Relaxed crystal structures

NaInO2 (R-3m), relaxed in r2SCANh:
{"group": "R-3m", "cell": {"a": 3.23, "c": 16.275}, "sites": [["Na", "3a", 0, 0, 0], ["In", "3b", 0, 0, 0.5], ["O", "6c", 0, 0, 0.2378]]}

RbInO2 (R-3m), relaxed in r2SCANh:
{"group": "R-3m", "cell": {"a": 3.333, "c": 19.163}, "sites": [["Rb", "3a", 0, 0, 0], ["In", "3b", 0, 0, 0.5], ["O", "6c", 0, 0, 0.2248]]}

CsInO2 (R-3m), relaxed in r2SCANh:
{"group": "R-3m", "cell": {"a": 3.408, "c": 20.063}, "sites": [["Cs", "3a", 0, 0, 0], ["In", "3b", 0, 0, 0.5], ["O", "6c", 0, 0, 0.2207]]}

BaCdO2 (R-3m), relaxed in r2SCANh:
{"group": "R-3m", "cell": {"a": 3.631, "c": 17.292}, "sites": [["Ba", "3a", 0, 0, 0], ["Cd", "3b", 0, 0, 0.5], ["O", "6c", 0, 0, 0.2388]]}

HgCdO2 (R-3m), relaxed in r2SCANh:
{"group": "R-3m", "cell": {"a": 3.483, "c": 18.63}, "sites": [["Cd", "3a", 0, 0, 0], ["Hg", "3b", 0, 0, 0.5], ["O", "6c", 0, 0, 0.3946]]}

AuAlO2 (R-3m), relaxed in r2SCANh:
{"group": "R-3m", "cell": {"a": 2.897, "c": 18.257}, "sites": [["Al", "3a", 0, 0, 0], ["Au", "3b", 0, 0, 0.5], ["O", "6c", 0, 0, 0.3848]]}

TlInO2 (R-3m), relaxed in r2SCANh:
{"group": "R-3m", "cell": {"a": 3.319, "c": 19.291}, "sites": [["Tl", "3a", 0, 0, 0], ["In", "3b", 0, 0, 0.5], ["O", "6c", 0, 0, 0.2237]]}

CsTlO2 (R-3m), relaxed in r2SCANh:
{"group": "R-3m", "cell": {"a": 3.532, "c": 20.086}, "sites": [["Cs", "3a", 0, 0, 0], ["Tl", "3b", 0, 0, 0.5], ["O", "6c", 0, 0, 0.2232]]}
